Relaxed crystal structures

Cs2FeVO5 (Ima2), relaxed in r2SCAN+U:
{"group": "Ima2", "cell": {"a": 5.882, "b": 21.039, "c": 5.872}, "sites": [["Cs", "4b", 0.25, 0.6913, 0.4569], ["Cs", "4b", 0.25, 0.4377, 0.45], ["Fe", "4b", 0.25, 0.2963, -0.0845], ["V", "4b", 0.25, 0.6036, 0.9602], ["O", "4b", 0.25, 0.2277, 0.1128], ["O", "8c", 0.5133, 0.3443, -0.0282], ["O", "4b", 0.25, 0.558, 0.1904], ["O", "4b", 0.25, 0.563, 0.7177]]}

PbFeVO5 (C2/c), relaxed in r2SCAN+U:
{"group": "C2/c", "cell": {"a": 7.006, "b": 9.305, "c": 7.209, "beta": 113.79}, "sites": [["Pb", "4e", 0, 0.1909, 0.25], ["Fe", "4b", 0, 0.5, 0], ["V", "4e", 0, 0.8154, 0.25], ["O", "4e", 0, 0.4359, 0.25], ["O", "8f", 0.1909, 0.0776, 0.9094], ["O", "8f", 0.401, 0.2079, 0.3892]]}

Sr4Fe2O7 (C2/m), relaxed in r2SCAN:
{"group": "C2/m", "cell": {"a": 13.498, "b": 3.773, "c": 7.557, "beta": 106.29}, "sites": [["Sr", "4i", 0.1452, 0.5, 0.0708], ["Sr", "4i", 0.1539, 0.5, 0.5766], ["Fe", "4i", -0.001, 0, 0.2457], ["O", "2a", 0, 0, 0], ["O", "4i", -0.0026, 0.5, 0.2953], ["O", "4i", 0.154, 0, 0.3403], ["O", "4i", 0.1615, 0, 0.8219]]}

Ca4Fe2O7 (C2/m), relaxed in r2SCAN+U:
{"group": "C2/m", "cell": {"a": 13.09, "b": 3.608, "c": 7.265, "beta": 106.29}, "sites": [["Ca", "4i", 0.15, 0.5, 0.0664], ["Ca", "4i", 0.1587, 0.5, 0.5776], ["Fe", "4i", 0, 0, 0.2543], ["O", "2a", 0, 0, 0], ["O", "4i", -0.0051, 0.5, 0.3156], ["O", "4i", 0.1598, 0, 0.3472], ["O", "4i", 0.1694, 0, 0.8282]]}
